Relaxed point defects in PdCu2Be6 (R-3m)

Each is one defect in a periodic cell, named by the atoms that it adds and removes. Nearby atoms may have rearranged, and its site needn't be the most stable one. Unless it was free, the lattice is the bulk crystal's, which may come from another functional.

One Cu vacancy (Be48Cu15Pd8), relaxed in r2SCAN+rVV10:
71
Lattice="8.5707 0 0 -12.856 7.4224 0 -21.4267 12.3707 10.3592" pbc="T T T"
Be 2.121 3.722 0
Be -12.852 7.425 0.005
Be -8.572 7.398 0
Cu 6.386 1.215 0.343
Cu 2.206 1.274 0.342
Cu -4.326 4.923 0.343
Cu -8.528 4.973 0.355
Be -3.215 3.092 1.56
Be -1.072 3.09 1.584
Be -2.145 4.949 1.584
Be -5.333 3.087 1.69
Be 1.053 3.087 1.711
Be -6.422 4.965 1.718
Be -9.656 6.791 1.711
Be -7.482 6.801 1.718
Be -5.366 6.799 1.722
Be -3.197 6.792 1.712
Be -12.857 8.68 1.712
Be -8.564 8.682 1.69
Pd -4.283 4.947 2.974
Pd -8.568 4.95 2.986
Pd -14.999 8.662 2.974
Pd -10.71 8.661 3.006
Be -15 11.133 3.34
Be -12.838 7.433 3.457
Be -8.581 7.435 3.452
Be -10.708 11.118 3.452
Cu -10.713 6.189 3.908
Cu -6.423 6.188 3.91
Cu -17.14 9.897 3.906
Cu -12.853 9.895 3.908
Be -14.994 9.899 5.141
Be -16.065 11.755 5.141
Be -13.925 11.753 5.144
Be -4.279 6.187 5.182
Be -13.922 8.046 5.182
Be -11.781 8.043 5.226
Be -9.64 8.043 5.22
Be -7.495 8.044 5.181
Be -10.711 9.898 5.22
Be -20.353 11.753 5.184
Be -18.208 11.755 5.181
Be -21.425 13.609 5.184
Cu -17.138 9.898 6.459
Cu -12.853 9.886 6.461
Cu -23.577 13.615 6.461
Cu -19.262 13.62 6.456
Be -14.994 8.678 6.911
Be -17.123 12.366 6.911
Be -12.869 12.363 6.912
Be -10.703 8.665 7.018
Pd -14.994 11.136 7.348
Pd -19.284 11.142 7.38
Pd -21.419 14.841 7.38
Pd -25.701 14.851 7.46
Be -17.144 11.111 8.648
Be -20.339 12.999 8.647
Be -18.221 12.995 8.649
Be -19.283 14.835 8.649
Be -20.376 16.709 8.648
Be -12.851 11.115 8.658
Be -22.512 13.003 8.658
Be -16.051 12.994 8.659
Be -26.769 16.714 8.659
Be -23.559 14.844 8.761
Be -24.636 16.709 8.761
Be -22.495 16.702 8.777
Cu -21.385 14.815 10.012
Be -17.221 14.799 9.971
Cu -32.145 18.607 10.012
Cu -27.847 18.561 10.005
